Relaxed crystal structures

Hf2Mn3Si (P63/mmc), relaxed in r2SCAN:
{"group": "P6_3/mmc", "cell": {"a": 5.034, "c": 8.23}, "sites": [["Hf", "4f", "1/3", "2/3", 0.0627], ["Mn", "6h", 0.8298, 0.6596, 0.25], ["Si", "2a", 0, 0, 0]]}

HfMoMn (Imma), relaxed in r2SCAN:
{"group": "Imma", "cell": {"a": 5.11, "b": 5.253, "c": 7.373}, "sites": [["Hf", "4e", 0, 0.25, 0.6255], ["Mo", "4c", 0.25, 0.25, 0.25], ["Mn", "4a", 0, 0, 0]]}

Hf2NbMn3 (Amm2), relaxed in r2SCAN:
{"group": "Amm2", "cell": {"a": 8.496, "b": 5.298, "c": 8.997}, "sites": [["Hf", "4c", 0.1914, 0, 0], ["Hf", "4c", 0.3216, 0, 0.3229], ["Nb", "4d", 0, 0.2436, 0.2537], ["Mn", "2a", 0, 0, 0.4994], ["Mn", "2b", 0.5, 0, 0.8354], ["Mn", "4c", 0.2629, 0, 0.6608], ["Mn", "4e", 0.5, 0.2444, 0.0771]]}

Hf2NbMn3 (P63/mmc), relaxed in r2SCAN:
{"group": "P6_3/mmc", "cell": {"a": 5.164, "c": 8.723}, "sites": [["Hf", "4f", "1/3", "2/3", 0.067], ["Mn", "6h", 0.8287, 0.6574, 0.25], ["Nb", "2a", 0, 0, 0]]}

HfMnAs (Pnma), relaxed in r2SCAN:
{"group": "Pnma", "cell": {"a": 6.587, "b": 3.699, "c": 7.849}, "sites": [["Hf", "4c", 0.039, 0.25, 0.1697], ["Mn", "4c", 0.1365, 0.25, 0.5603], ["As", "4c", 0.2613, 0.25, 0.8668]]}
